Relaxed structures: Pm-3m YPd3(111) on C2/c Ta2O5(100)

2 cells of YPd3(111) on 2 of Ta2O5(100), with [10-1] along [001]; the film is strained by −3.3% and −4.6% in the plane and +3.2% along its normal. The learned potential PET-MAD placed the film on the substrate, for up to three pairs of terminations. DFT then relaxed up to 6 Å on each side of the interface, with the rest of the substrate held and the rest of the film rigid, and the same atoms of each slab alone.

The strained slab of Pm-3m YPd3(111) alone (30 Pd and 10 Y atoms), relaxed in r2SCAN+rVV10:
40
Lattice="0 5.5109 0 -9.6756 0 0 0 0 24" pbc="T T F"
Y -0.014 1.143 7.017
Y -4.852 3.899 7.017
Pd -4.845 1.143 7.234
Pd -7.272 2.525 7.231
Pd -2.435 2.517 7.231
Pd -0.007 3.899 7.234
Pd -7.273 5.273 7.231
Pd -2.434 5.28 7.231
Y -6.455 1.143 9.604
Pd -1.602 1.142 9.572
Pd -8.877 2.512 9.572
Pd -4.04 2.529 9.572
Pd -6.44 3.898 9.572
Y -1.617 3.898 9.604
Pd -8.877 5.284 9.572
Pd -4.04 5.267 9.572
Pd -8.058 1.142 12.002
Y -3.221 1.142 12.001
Pd -5.64 2.519 12.001
Pd -0.801 2.518 12.001
Y -8.058 3.897 12.001
Pd -3.22 3.898 12.002
Pd -5.639 5.274 12.001
Pd -0.802 5.275 12.001
Y -9.664 1.143 14.372
Pd -4.845 1.143 14.434
Pd -7.239 2.512 14.434
Pd -2.404 2.533 14.435
Y -4.826 3.898 14.372
Pd -0.007 3.898 14.434
Pd -7.242 5.289 14.435
Pd -2.402 5.267 14.434
Pd -1.593 1.144 16.741
Pd -8.849 2.519 16.745
Pd -4.012 2.524 16.744
Pd -6.43 3.9 16.741
Pd -8.85 5.279 16.744
Pd -4.012 5.274 16.745
Y -6.426 1.148 17.035
Y -1.588 3.903 17.035
